Relaxed structures from a DFT study of these cases:
- Mo(C6H6)2 adsorbed on amorphous Ta2O5 with 4.7 OH per nm²
- the reaction O-H* + Mo(C6H6)2 → O-Mo(C6H6)(C6H6·H)* on amorphous Ta2O5 with 4.7 OH per nm²
- the reaction Mo(C6H6)2 → Mo(C6H6)* + C6H6 on amorphous Ta2O5 with 4.7 OH per nm²

They can include metastable forms and reference structures, such as a clean host or a free molecule. Learned potentials proposed many of the starting structures, and made any amorphous part.

A slab (C12H24MoO66Ta24), relaxed in r2SCAN+rVV10 with the first 49 atoms held:
127
Lattice="11.1278 0 0 -0.443 11.4116 0 0 0 32.5" pbc="T T F"
H 3.724 9.519 6
H 2.882 7.387 6.176
O 2.842 9.295 6.318
O 2.924 6.495 6.567
H 0.595 9.244 6.573
H 1.854 0.684 7.546
O 0.745 9.534 7.479
H 6.773 5.905 7.679
O 9.882 7.999 7.74
O 7.698 6.181 7.752
O 4.599 10.292 7.785
O 2.536 0.328 8.125
O 4.84 5.154 8.054
Ta 2.679 9.712 8.248
Ta 3.183 6.081 8.387
O 7.596 0.341 8.471
O 9.711 10.951 8.577
H 5.228 4.592 8.747
O 1.61 5.16 8.701
O 10.525 2.332 8.774
O 10.202 5.142 8.752
Ta 9.133 6.652 8.841
O 3.209 7.957 8.753
Ta 5.841 0.005 9.033
O 1.934 2.64 8.963
Ta 10.502 9.309 9.037
O 4.866 1.625 9.154
Ta 9.224 1.087 9.33
Ta 0.372 3.85 9.551
O 7.918 2.576 9.663
O 1.227 9.526 9.707
Ta 3.028 1.444 9.814
O 8.508 8.423 9.819
O 3.427 10.754 9.916
O -0.254 7.551 10.128
O 3.652 5.792 10.381
O 8.093 5.994 10.474
O 5.946 4.169 10.618
O 5.814 10.594 10.649
Ta 7.89 4.029 10.814
O 9.86 3.814 10.904
O 9.649 0.663 11.041
O 5.704 8.032 10.97
O 10.435 9.963 11.014
O 1.763 1.004 11.234
O 3.557 2.826 11.165
O 1.224 3.877 11.188
Ta 7.494 7.897 11.373
O 2.809 8.551 11.393
Ta 4.326 4.607 11.549
Ta 0.81 8.421 11.549
Ta 4.374 9.524 11.603
Ta -0.204 11.406 12.212
O 1.222 6.748 12.395
O 7.722 9.402 12.464
O 3.756 11.223 12.488
O -0.055 2.036 12.563
O 8 3.501 12.584
Ta 1.939 2.726 12.718
O 10.225 8.1 12.739
O 1.003 9.99 12.714
O 2.913 4.609 12.941
O 5.377 5.487 12.899
Ta 10.022 3.59 12.984
O 9.95 5.43 12.976
O 7.697 6.827 13.001
O 4.848 9.055 13.348
O 3.549 2.303 13.693
O 9.718 11.104 13.698
O 1.613 0.884 13.766
O 0.78 3.933 13.843
Ta 1.765 5.849 14.02
Ta 3.465 0.377 14.064
Ta 9.66 6.999 14.089
O 3.012 7.258 14.197
Ta 8.227 10.132 14.165
O 6.712 11.266 14.224
Ta 6.486 5.96 14.331
O 9.367 3.192 14.764
O 0.154 6.611 14.933
O 8.681 8.471 14.977
O 2.874 10.09 14.996
Ta 4.008 8.565 15.121
O 8.334 5.681 15.151
O 5.65 7.274 15.221
O 6.268 4.329 15.34
O 4.836 0.803 15.412
O 2.486 5.306 15.751
Ta 8.005 3.791 15.916
Ta 6.537 0.326 16.02
H 0.436 3.528 16.021
O 7.335 2.028 16.218
O 5.352 9.756 16.214
O 8.036 10.758 16.153
H 2.297 4.583 16.372
H 4.122 3.002 16.512
H 3.059 6.901 16.725
O 3.409 7.812 16.773
H 8.308 10.211 16.893
H 0.147 1.263 17.007
C 0.319 3.423 17.091
H 5.528 9.403 17.094
H 0.456 5.559 17.489
H 3.636 0.815 17.641
C 3.925 2.967 17.578
C 0.145 2.134 17.653
O 8.388 4.253 17.686
H 4.159 5.105 17.847
C 0.324 4.576 17.929
O 6.454 0.075 17.953
H 9.253 4.275 18.126
C 3.652 1.732 18.215
C 3.948 4.162 18.339
H 6.755 0.789 18.522
Mo 1.909 3.136 18.695
C -0.013 1.989 19.055
C 0.157 4.429 19.333
H 11.01 1.002 19.489
C 3.418 1.693 19.61
C 3.698 4.127 19.731
C -0.008 3.134 19.894
H 0.172 5.302 19.974
H 3.211 0.747 20.095
H 3.714 5.043 20.307
C 3.44 2.889 20.368
H -0.114 3.021 20.966
H 3.245 2.858 21.433

A slab (C12H24MoO66Ta24), relaxed in r2SCAN+rVV10 with the first 49 atoms held:
127
Lattice="11.1278 0 0 -0.443 11.4116 0 0 0 32.5" pbc="T T F"
H 3.724 9.519 6
H 2.882 7.387 6.176
O 2.842 9.295 6.318
O 2.924 6.495 6.567
H 0.595 9.244 6.573
H 1.854 0.684 7.546
O 0.745 9.534 7.479
H 6.773 5.905 7.679
O 9.882 7.999 7.74
O 7.698 6.181 7.752
O 4.599 10.292 7.785
O 2.536 0.328 8.125
O 4.84 5.154 8.054
Ta 2.679 9.712 8.248
Ta 3.183 6.081 8.387
O 7.596 0.341 8.471
O 9.711 10.951 8.577
H 5.228 4.592 8.747
O 1.61 5.16 8.701
O 10.525 2.332 8.774
O 10.202 5.142 8.752
Ta 9.133 6.652 8.841
O 3.209 7.957 8.753
Ta 5.841 0.005 9.033
O 1.934 2.64 8.963
Ta 10.502 9.309 9.037
O 4.866 1.625 9.154
Ta 9.224 1.087 9.33
Ta 0.372 3.85 9.551
O 7.918 2.576 9.663
O 1.227 9.526 9.707
Ta 3.028 1.444 9.814
O 8.508 8.423 9.819
O 3.427 10.754 9.916
O -0.254 7.551 10.128
O 3.652 5.792 10.381
O 8.093 5.994 10.474
O 5.946 4.169 10.618
O 5.814 10.594 10.649
Ta 7.89 4.029 10.814
O 9.86 3.814 10.904
O 9.649 0.663 11.041
O 5.704 8.032 10.97
O 10.435 9.963 11.014
O 1.763 1.004 11.234
O 3.557 2.826 11.165
O 1.224 3.877 11.188
Ta 7.494 7.897 11.373
O 2.809 8.551 11.393
Ta 4.373 4.638 11.552
Ta 0.859 8.428 11.567
Ta 4.342 9.62 11.759
Ta -0.243 11.385 12.149
O 1.326 6.769 12.455
O 7.807 9.397 12.474
Ta 1.989 2.755 12.626
O 8.016 3.632 12.604
O 0.107 1.951 12.735
O 10.362 8.143 12.798
O 1.016 10.123 12.761
O 3.674 10.956 12.834
Ta 10.128 3.622 12.93
O 5.481 5.456 12.867
O 10.071 5.447 12.96
O 7.85 6.8 12.977
O 3.078 4.389 13.069
O 5.031 8.791 13.34
O 9.751 11.124 13.696
O 2.697 1.573 13.845
O 0.835 3.977 13.787
Ta 1.831 5.788 14.06
Ta 9.763 7.004 14.109
Ta 6.734 5.764 14.249
O 3.378 6.816 14.18
Ta 8.287 10.097 14.179
O 6.736 11.149 14.325
O 9.447 3.077 14.621
Ta 2.869 11.379 14.805
O 0.273 6.674 14.935
O 8.764 8.44 14.994
O 3.025 9.489 15.037
O 8.545 5.552 15.125
Ta 4.354 8.184 15.1
O 6.481 4.154 15.281
O 6.078 7.081 15.255
O 4.877 0.553 15.693
H 0.915 2.74 15.717
Ta 8.193 3.644 15.913
O 2.268 5.205 15.88
O 2.056 0.119 16.089
Ta 6.682 0.186 16.174
H 9.9 1.561 16.182
O 7.433 1.909 16.25
O 5.612 9.501 16.201
O 8.189 10.754 16.187
H 1.609 4.821 16.47
C 0.613 2.591 16.746
H 3.372 6.468 16.737
O 3.85 7.319 16.736
H 6.252 8.94 16.655
H 1.475 7.974 16.795
H 8.823 10.61 16.902
C 10.518 1.902 17
H 10.231 8.603 17.141
H 2.563 3.148 17.546
C 1.219 8.719 17.532
O 8.606 4.193 17.658
C -0.12 9.074 17.736
Mo 0.96 0.657 17.822
C 1.574 2.768 17.777
H 3.241 9.153 18.051
O 6.176 11.38 18.075
H 9.27 3.783 18.231
C 2.201 9.389 18.237
C 10.164 1.574 18.359
H 9.208 1.108 18.577
H 5.865 10.63 18.584
C 10.641 9.956 18.755
H 9.597 10.073 19.028
C 1.232 2.398 19.119
C 1.864 10.383 19.168
C 11.047 1.934 19.408
C 0.507 10.594 19.545
H 2.645 10.865 19.744
H 1.947 2.54 19.921
H 10.797 1.648 20.423
H 0.255 11.038 20.498

A slab (C12H24MoO66Ta24), relaxed in r2SCAN+rVV10 with the first 49 atoms held:
127
Lattice="11.1278 0 0 -0.443 11.4116 0 0 0 32.5" pbc="T T F"
H 3.724 9.519 6
H 2.882 7.387 6.176
O 2.842 9.295 6.318
O 2.924 6.495 6.567
H 0.595 9.244 6.573
H 1.854 0.684 7.546
O 0.745 9.534 7.479
H 6.773 5.905 7.679
O 9.882 7.999 7.74
O 7.698 6.181 7.752
O 4.599 10.292 7.785
O 2.536 0.328 8.125
O 4.84 5.154 8.054
Ta 2.679 9.712 8.248
Ta 3.183 6.081 8.387
O 7.596 0.341 8.471
O 9.711 10.951 8.577
H 5.228 4.592 8.747
O 1.61 5.16 8.701
O 10.525 2.332 8.774
O 10.202 5.142 8.752
Ta 9.133 6.652 8.841
O 3.209 7.957 8.753
Ta 5.841 0.005 9.033
O 1.934 2.64 8.963
Ta 10.502 9.309 9.037
O 4.866 1.625 9.154
Ta 9.224 1.087 9.33
Ta 0.372 3.85 9.551
O 7.918 2.576 9.663
O 1.227 9.526 9.707
Ta 3.028 1.444 9.814
O 8.508 8.423 9.819
O 3.427 10.754 9.916
O -0.254 7.551 10.128
O 3.652 5.792 10.381
O 8.093 5.994 10.474
O 5.946 4.169 10.618
O 5.814 10.594 10.649
Ta 7.89 4.029 10.814
O 9.86 3.814 10.904
O 9.649 0.663 11.041
O 5.704 8.032 10.97
O 10.435 9.963 11.014
O 1.763 1.004 11.234
O 3.557 2.826 11.165
O 1.224 3.877 11.188
Ta 7.494 7.897 11.373
O 2.809 8.551 11.393
Ta 0.814 8.416 11.548
Ta 4.327 4.611 11.555
Ta 4.375 9.516 11.615
Ta -0.203 11.399 12.214
O 1.233 6.743 12.387
O 7.73 9.409 12.455
O 3.764 11.209 12.524
O -0.045 2.027 12.559
O 8.013 3.515 12.583
Ta 1.949 2.715 12.714
O 10.228 8.102 12.734
O 0.995 9.979 12.726
Ta 10.056 3.607 12.948
O 2.914 4.606 12.941
O 5.382 5.474 12.918
O 9.962 5.447 12.984
O 7.695 6.83 13.008
O 4.816 8.997 13.347
O 1.627 0.869 13.746
O 3.554 2.301 13.705
O 9.694 11.117 13.689
O 0.785 3.924 13.831
Ta 1.756 5.846 14.025
Ta 3.471 0.381 14.092
Ta 9.663 7.017 14.093
O 3.01 7.227 14.245
Ta 8.196 10.149 14.166
O 6.638 11.205 14.234
Ta 6.49 5.954 14.351
O 9.393 3.177 14.718
O 0.165 6.645 14.929
O 8.654 8.488 14.967
O 2.915 10.087 15.039
O 8.358 5.69 15.161
Ta 4.014 8.551 15.159
O 5.661 7.267 15.262
O 6.304 4.36 15.394
O 4.83 0.816 15.454
H 10.474 1.336 15.59
O 2.441 5.191 15.749
Ta 8.08 3.791 15.89
Ta 6.535 0.364 16.044
H 2.489 4.269 16.016
O 7.373 2.048 16.182
O 5.442 9.704 16.172
H -0.052 10.564 16.22
O 8.04 10.848 16.152
C 0.141 1.311 16.32
H 6.121 9.119 16.532
H 0.212 3.467 16.564
C 0.732 0.075 16.677
H 3.052 6.903 16.826
O 3.376 7.818 16.804
C 0.631 2.517 16.873
H 8.702 10.954 16.855
C 1.813 0.044 17.588
O 8.794 4.092 17.6
C 1.7 2.487 17.804
H 1.823 10.508 17.852
O 6.324 0.217 17.955
H 9.448 3.462 17.972
C 2.292 1.248 18.159
H 2.064 3.408 18.245
H 5.504 10.863 18.393
Mo 0.069 1.113 18.617
H 3.115 1.223 18.862
H 8.116 1.57 18.915
H 8.334 10.59 18.954
C 9.027 1.279 19.423
C 8.966 11.328 19.435
C 9.828 2.242 20.086
H 9.525 3.283 20.104
H 10.448 9.885 20.102
C 10.146 10.925 20.109
C 0.252 0.476 20.781
C 11.003 1.841 20.766
H 1.164 0.174 21.281
H 0.494 2.579 21.261

A slab (C12H24MoO66Ta24), relaxed in r2SCAN+rVV10 with the first 49 atoms held:
127
Lattice="11.1278 0 0 -0.443 11.4116 0 0 0 32.5" pbc="T T F"
H 3.724 9.519 6
H 2.882 7.387 6.176
O 2.842 9.295 6.318
O 2.924 6.495 6.567
H 0.595 9.244 6.573
H 1.854 0.684 7.546
O 0.745 9.534 7.479
H 6.773 5.905 7.679
O 9.882 7.999 7.74
O 7.698 6.181 7.752
O 4.599 10.292 7.785
O 2.536 0.328 8.125
O 4.84 5.154 8.054
Ta 2.679 9.712 8.248
Ta 3.183 6.081 8.387
O 7.596 0.341 8.471
O 9.711 10.951 8.577
H 5.228 4.592 8.747
O 1.61 5.16 8.701
O 10.525 2.332 8.774
O 10.202 5.142 8.752
Ta 9.133 6.652 8.841
O 3.209 7.957 8.753
Ta 5.841 0.005 9.033
O 1.934 2.64 8.963
Ta 10.502 9.309 9.037
O 4.866 1.625 9.154
Ta 9.224 1.087 9.33
Ta 0.372 3.85 9.551
O 7.918 2.576 9.663
O 1.227 9.526 9.707
Ta 3.028 1.444 9.814
O 8.508 8.423 9.819
O 3.427 10.754 9.916
O -0.254 7.551 10.128
O 3.652 5.792 10.381
O 8.093 5.994 10.474
O 5.946 4.169 10.618
O 5.814 10.594 10.649
Ta 7.89 4.029 10.814
O 9.86 3.814 10.904
O 9.649 0.663 11.041
O 5.704 8.032 10.97
O 10.435 9.963 11.014
O 1.763 1.004 11.234
O 3.557 2.826 11.165
O 1.224 3.877 11.188
Ta 7.494 7.897 11.373
O 2.809 8.551 11.393
Ta 4.323 4.611 11.557
Ta 0.807 8.415 11.558
Ta 4.372 9.52 11.596
Ta -0.209 11.402 12.212
O 1.237 6.79 12.458
O 7.704 9.416 12.453
O 3.748 11.2 12.503
O -0.043 2.031 12.558
O 8.008 3.509 12.585
Ta 1.955 2.71 12.71
O 10.183 8.097 12.709
O 0.992 9.982 12.724
O 5.378 5.481 12.909
Ta 10.034 3.591 12.967
O 2.914 4.587 12.953
O 9.974 5.43 13.001
O 7.679 6.826 13.003
O 4.849 9.034 13.336
O 3.565 2.267 13.674
O 9.708 11.111 13.698
O 1.61 0.868 13.774
O 0.789 3.909 13.847
Ta 3.452 0.354 14.077
Ta 1.709 5.783 14.063
Ta 9.643 7.022 14.089
Ta 8.196 10.159 14.145
O 3.071 7.141 14.218
O 6.717 11.325 14.219
Ta 6.484 5.943 14.347
O 9.388 3.171 14.738
O 0.137 6.685 14.931
O 8.644 8.492 14.966
O 2.891 10.035 14.974
O 8.338 5.686 15.148
Ta 4.006 8.496 15.079
O 6.297 4.322 15.344
O 5.644 7.237 15.29
O 4.808 0.771 15.455
O 2.298 5.261 15.809
Ta 8.055 3.783 15.901
Ta 6.526 0.349 16.034
H 10.531 1.082 16.021
H 1.484 2.468 16.053
O 5.443 9.707 16.082
O 7.363 2.037 16.211
O 8.012 10.767 16.152
H 2.673 5.895 16.437
H 6.096 9.108 16.463
O 3.341 7.902 16.804
H 1.062 9.744 16.84
C 10.833 1.583 16.932
H 8.432 10.322 16.894
C 0.891 2.358 16.951
H 3.099 11.136 17.239
H 3.014 8.45 17.524
O 8.606 4.236 17.631
C 1.244 10.164 17.823
O 6.371 0.163 17.949
C 2.404 10.954 18.048
H 9.121 0.905 18.104
C 10.046 1.469 18.11
C 1.302 3.006 18.139
H 2.217 3.585 18.137
H 9.24 3.727 18.161
H 5.531 10.824 18.396
Mo 1.016 0.781 18.613
H 10.576 9.33 18.721
C 0.328 9.943 18.883
C 3.08 0.122 19.32
C 10.454 2.129 19.303
C 0.526 2.89 19.317
H 3.953 0.746 19.473
H 9.86 2.029 20.204
H 0.845 3.38 20.23
C 0.564 10.518 20.157
C 1.715 11.316 20.375
H -0.141 10.355 20.963
H 2.328 0.355 21.345

A slab (C12H24MoO66Ta24), relaxed in r2SCAN+rVV10 with the first 49 atoms held:
127
Lattice="11.1278 0 0 -0.443 11.4116 0 0 0 32.5" pbc="T T F"
H 3.724 9.519 6
H 2.882 7.387 6.176
O 2.842 9.295 6.318
O 2.924 6.495 6.567
H 0.595 9.244 6.573
H 1.854 0.684 7.546
O 0.745 9.534 7.479
H 6.773 5.905 7.679
O 9.882 7.999 7.74
O 7.698 6.181 7.752
O 4.599 10.292 7.785
O 2.536 0.328 8.125
O 4.84 5.154 8.054
Ta 2.679 9.712 8.248
Ta 3.183 6.081 8.387
O 7.596 0.341 8.471
O 9.711 10.951 8.577
H 5.228 4.592 8.747
O 1.61 5.16 8.701
O 10.525 2.332 8.774
O 10.202 5.142 8.752
Ta 9.133 6.652 8.841
O 3.209 7.957 8.753
Ta 5.841 0.005 9.033
O 1.934 2.64 8.963
Ta 10.502 9.309 9.037
O 4.866 1.625 9.154
Ta 9.224 1.087 9.33
Ta 0.372 3.85 9.551
O 7.918 2.576 9.663
O 1.227 9.526 9.707
Ta 3.028 1.444 9.814
O 8.508 8.423 9.819
O 3.427 10.754 9.916
O -0.254 7.551 10.128
O 3.652 5.792 10.381
O 8.093 5.994 10.474
O 5.946 4.169 10.618
O 5.814 10.594 10.649
Ta 7.89 4.029 10.814
O 9.86 3.814 10.904
O 9.649 0.663 11.041
O 5.704 8.032 10.97
O 10.435 9.963 11.014
O 1.763 1.004 11.234
O 3.557 2.826 11.165
O 1.224 3.877 11.188
Ta 7.494 7.897 11.373
O 2.809 8.551 11.393
Ta 0.818 8.414 11.548
Ta 4.327 4.61 11.555
Ta 4.375 9.52 11.614
Ta -0.202 11.397 12.214
O 1.237 6.734 12.38
O 7.736 9.407 12.455
O 3.765 11.216 12.522
O -0.048 2.024 12.558
O 8.009 3.516 12.583
Ta 1.945 2.715 12.715
O 10.244 8.102 12.748
O 0.999 9.979 12.723
Ta 10.055 3.606 12.945
O 2.916 4.609 12.946
O 5.387 5.468 12.92
O 9.957 5.449 12.984
O 7.701 6.832 13.01
O 4.822 9.007 13.344
O 1.629 0.87 13.74
O 3.546 2.311 13.72
O 9.696 11.112 13.688
O 0.776 3.927 13.814
Ta 1.753 5.849 14.025
Ta 3.473 0.385 14.093
Ta 9.667 7.013 14.097
O 2.992 7.258 14.227
Ta 8.199 10.147 14.169
O 6.643 11.206 14.233
Ta 6.494 5.954 14.351
O 9.392 3.175 14.715
O 0.172 6.627 14.942
O 8.656 8.483 14.968
O 2.914 10.096 15.04
O 8.361 5.69 15.163
Ta 4.009 8.556 15.15
O 5.652 7.265 15.253
O 6.304 4.365 15.403
O 4.836 0.819 15.45
H 10.466 1.326 15.576
O 2.458 5.155 15.725
H 2.94 4.331 15.841
Ta 8.085 3.789 15.892
Ta 6.54 0.362 16.045
O 7.374 2.048 16.183
O 5.443 9.706 16.168
H -0.109 10.533 16.213
O 8.043 10.845 16.154
C 0.14 1.288 16.297
H 0.278 3.445 16.517
H 6.114 9.119 16.539
C 0.702 0.039 16.659
C 0.666 2.485 16.834
H 3.052 6.907 16.823
O 3.378 7.821 16.799
H 8.705 10.957 16.857
O 8.816 4.086 17.593
C 1.346 11.4 17.562
C 1.74 2.434 17.756
H 1.775 10.443 17.833
O 6.325 0.218 17.954
H 9.481 3.459 17.954
C 2.301 1.185 18.12
H 2.13 3.352 18.18
H 5.506 10.867 18.398
Mo 0.078 1.104 18.597
H 3.126 1.145 18.821
H 8.129 1.587 18.912
H 8.333 10.602 18.975
C 9.044 1.296 19.414
C 8.974 11.343 19.44
C 9.854 2.262 20.061
H 9.554 3.303 20.076
H 10.446 9.897 20.123
C 10.156 10.94 20.111
C 11.033 1.861 20.736
C 0.273 0.495 20.766
H 0.529 2.601 21.222
H 1.182 0.191 21.27

A slab (C12H24MoO66Ta24), relaxed in r2SCAN+rVV10 with the first 49 atoms held:
127
Lattice="11.1278 0 0 -0.443 11.4116 0 0 0 32.5" pbc="T T F"
H 3.724 9.519 6
H 2.882 7.387 6.176
O 2.842 9.295 6.318
O 2.924 6.495 6.567
H 0.595 9.244 6.573
H 1.854 0.684 7.546
O 0.745 9.534 7.479
H 6.773 5.905 7.679
O 9.882 7.999 7.74
O 7.698 6.181 7.752
O 4.599 10.292 7.785
O 2.536 0.328 8.125
O 4.84 5.154 8.054
Ta 2.679 9.712 8.248
Ta 3.183 6.081 8.387
O 7.596 0.341 8.471
O 9.711 10.951 8.577
H 5.228 4.592 8.747
O 1.61 5.16 8.701
O 10.525 2.332 8.774
O 10.202 5.142 8.752
Ta 9.133 6.652 8.841
O 3.209 7.957 8.753
Ta 5.841 0.005 9.033
O 1.934 2.64 8.963
Ta 10.502 9.309 9.037
O 4.866 1.625 9.154
Ta 9.224 1.087 9.33
Ta 0.372 3.85 9.551
O 7.918 2.576 9.663
O 1.227 9.526 9.707
Ta 3.028 1.444 9.814
O 8.508 8.423 9.819
O 3.427 10.754 9.916
O -0.254 7.551 10.128
O 3.652 5.792 10.381
O 8.093 5.994 10.474
O 5.946 4.169 10.618
O 5.814 10.594 10.649
Ta 7.89 4.029 10.814
O 9.86 3.814 10.904
O 9.649 0.663 11.041
O 5.704 8.032 10.97
O 10.435 9.963 11.014
O 1.763 1.004 11.234
O 3.557 2.826 11.165
O 1.224 3.877 11.188
Ta 7.494 7.897 11.373
O 2.809 8.551 11.393
Ta 4.328 4.609 11.549
Ta 0.812 8.423 11.546
Ta 4.376 9.518 11.605
Ta -0.202 11.405 12.212
O 1.214 6.747 12.388
O 7.721 9.411 12.456
O 3.756 11.222 12.495
O -0.049 2.036 12.568
O 8.002 3.501 12.583
Ta 1.943 2.725 12.719
O 10.218 8.105 12.736
O 1.003 9.988 12.717
O 2.916 4.602 12.942
O 5.376 5.491 12.901
Ta 10.024 3.595 12.984
O 9.946 5.435 12.983
O 7.69 6.833 13.003
O 4.83 9.035 13.34
O 3.56 2.301 13.702
O 9.722 11.11 13.7
O 1.625 0.881 13.767
O 0.785 3.936 13.838
Ta 1.768 5.853 14.011
Ta 3.477 0.383 14.069
Ta 9.659 7.008 14.09
O 3.036 7.237 14.168
Ta 8.22 10.146 14.152
O 6.73 11.29 14.233
Ta 6.482 5.963 14.334
O 9.375 3.215 14.764
O 0.158 6.629 14.926
O 8.663 8.48 14.975
O 2.886 10.098 15.034
Ta 3.987 8.56 15.133
O 8.329 5.699 15.153
O 6.276 4.327 15.334
O 5.646 7.266 15.251
O 4.855 0.784 15.431
O 2.475 5.309 15.752
Ta 8.013 3.81 15.925
Ta 6.559 0.35 16.05
H 0.408 3.581 15.997
O 5.426 9.695 16.129
O 7.372 2.038 16.209
O 8.025 10.754 16.167
H 2.265 4.589 16.371
H 4.058 2.994 16.523
H 6.098 9.086 16.457
H 3.004 6.863 16.681
O 3.343 7.781 16.748
H 0.043 1.312 16.941
H 8.4 10.291 16.92
C 0.268 3.465 17.063
H 0.451 5.59 17.492
H 3.511 0.79 17.578
C 0.051 2.172 17.602
C 3.847 2.934 17.585
O 8.354 4.298 17.692
C 0.291 4.605 17.916
H 4.114 5.058 17.916
O 6.386 0.149 17.953
C 3.541 1.688 18.182
H 9.186 4.27 18.19
C 3.885 4.106 18.379
H 5.531 10.816 18.395
Mo 1.821 3.114 18.683
C 10.993 2.011 18.998
C 0.096 4.442 19.315
H 10.847 1.023 19.416
C 3.29 1.613 19.572
C 3.618 4.035 19.766
C -0.113 3.143 19.853
H 3.05 0.66 20.028
H 0.123 5.305 19.969
C 3.329 2.786 20.365
H 3.641 4.935 20.369
H 10.883 3.017 20.921
H 3.121 2.728 21.427

A slab (H12O66Ta24), relaxed in r2SCAN+rVV10 with the first 49 atoms held:
102
Lattice="11.1278 0 0 -0.443 11.4116 0 0 0 32.5" pbc="T T F"
H 3.724 9.519 6
H 2.882 7.387 6.176
O 2.842 9.295 6.318
O 2.924 6.495 6.567
H 0.595 9.244 6.573
H 1.854 0.684 7.546
O 0.745 9.534 7.479
H 6.773 5.905 7.679
O 9.882 7.999 7.74
O 7.698 6.181 7.752
O 4.599 10.292 7.785
O 2.536 0.328 8.125
O 4.84 5.154 8.054
Ta 2.679 9.712 8.248
Ta 3.183 6.081 8.387
O 7.596 0.341 8.471
O 9.711 10.951 8.577
H 5.228 4.592 8.747
O 1.61 5.16 8.701
O 10.525 2.332 8.774
O 10.202 5.142 8.752
Ta 9.133 6.652 8.841
O 3.209 7.957 8.753
Ta 5.841 0.005 9.033
O 1.934 2.64 8.963
Ta 10.502 9.309 9.037
O 4.866 1.625 9.154
Ta 9.224 1.087 9.33
Ta 0.372 3.85 9.551
O 7.918 2.576 9.663
O 1.227 9.526 9.707
Ta 3.028 1.444 9.814
O 8.508 8.423 9.819
O 3.427 10.754 9.916
O -0.254 7.551 10.128
O 3.652 5.792 10.381
O 8.093 5.994 10.474
O 5.946 4.169 10.618
O 5.814 10.594 10.649
Ta 7.89 4.029 10.814
O 9.86 3.814 10.904
O 9.649 0.663 11.041
O 5.704 8.032 10.97
O 10.435 9.963 11.014
O 1.763 1.004 11.234
O 3.557 2.826 11.165
O 1.224 3.877 11.188
Ta 7.494 7.897 11.373
O 2.809 8.551 11.393
Ta 4.321 4.613 11.557
Ta 0.808 8.414 11.559
Ta 4.372 9.521 11.596
Ta -0.208 11.399 12.216
O 1.233 6.791 12.464
O 7.696 9.41 12.466
O 3.757 11.195 12.509
O -0.041 2.027 12.559
O 8.007 3.503 12.584
Ta 1.96 2.707 12.714
O 10.18 8.093 12.707
O 0.99 9.978 12.726
O 5.37 5.511 12.89
Ta 10.033 3.583 12.967
O 2.914 4.589 12.956
O 9.968 5.422 13.003
O 7.685 6.818 12.999
O 4.851 9.025 13.338
O 3.579 2.269 13.666
O 9.701 11.104 13.692
O 1.624 0.867 13.77
O 0.786 3.906 13.844
Ta 3.467 0.361 14.083
Ta 1.696 5.775 14.067
Ta 9.634 7.019 14.083
O 3.047 7.153 14.233
Ta 8.19 10.163 14.157
O 6.711 11.328 14.248
Ta 6.483 5.941 14.331
O 9.382 3.16 14.741
O 0.118 6.666 14.938
O 8.637 8.489 14.968
O 2.893 10.044 14.983
Ta 3.995 8.502 15.071
O 8.327 5.677 15.158
O 6.285 4.282 15.268
O 5.648 7.231 15.278
O 4.81 0.771 15.474
O 2.295 5.265 15.805
Ta 8.021 3.753 15.878
Ta 6.516 0.333 16.072
O 5.436 9.687 16.099
O 8.002 10.76 16.17
O 7.348 2.033 16.277
H 2.696 5.884 16.432
H 6.117 9.08 16.41
O 3.359 7.854 16.801
H 8.408 10.318 16.92
O 8.586 4.241 17.609
H 3.319 8.346 17.622
H 9.134 4.996 17.836
O 6.358 0.128 17.974
H 5.583 10.781 18.453
